Relaxed structures: F-43m TmNiSb(110) on P213 FeSi(110)

1 cell of TmNiSb(110) on 1 of FeSi(110), with [1-10] along [001]; the film is strained by −0.2% and −0.2% in the plane and +0.2% along its normal. The learned potential PET-MAD placed the film on the substrate, for up to three pairs of terminations. DFT then relaxed up to 6 Å on each side of the interface, with the rest of the substrate held and the rest of the film rigid, and the same atoms of each slab alone.

The strained slab of F-43m TmNiSb(110) alone (10 Ni, 10 Sb and 10 Tm atoms), relaxed in r2SCAN+rVV10:
30
Lattice="4.3987 0 0 0 6.2207 0 0 0 33.6" pbc="T T F"
Sb 2.477 4.378 6.79
Tm 2.477 1.258 6.918
Ni 0.278 5.893 7.085
Sb 0.278 1.276 9.088
Ni 2.477 2.754 9.104
Tm 0.278 4.368 9.078
Tm 2.477 1.247 11.298
Sb 2.477 4.361 11.298
Ni 0.278 5.926 11.307
Sb 0.278 1.256 13.504
Ni 2.477 2.81 13.504
Tm 0.278 4.367 13.504
Tm 2.477 1.257 15.713
Sb 2.478 4.366 15.713
Ni 0.278 5.92 15.713
Sb 0.278 1.256 17.921
Ni 2.477 2.81 17.922
Tm 0.278 4.367 17.922
Tm 2.477 1.257 20.13
Sb 2.478 4.366 20.13
Ni 0.278 5.92 20.13
Sb 0.278 1.256 22.339
Ni 2.477 2.81 22.339
Tm 0.278 4.367 22.339
Tm 2.478 1.257 24.585
Sb 2.475 4.376 24.608
Ni 0.278 5.892 24.59
Ni 2.477 2.741 26.668
Sb 0.279 1.308 26.919
Tm 0.275 4.417 26.868
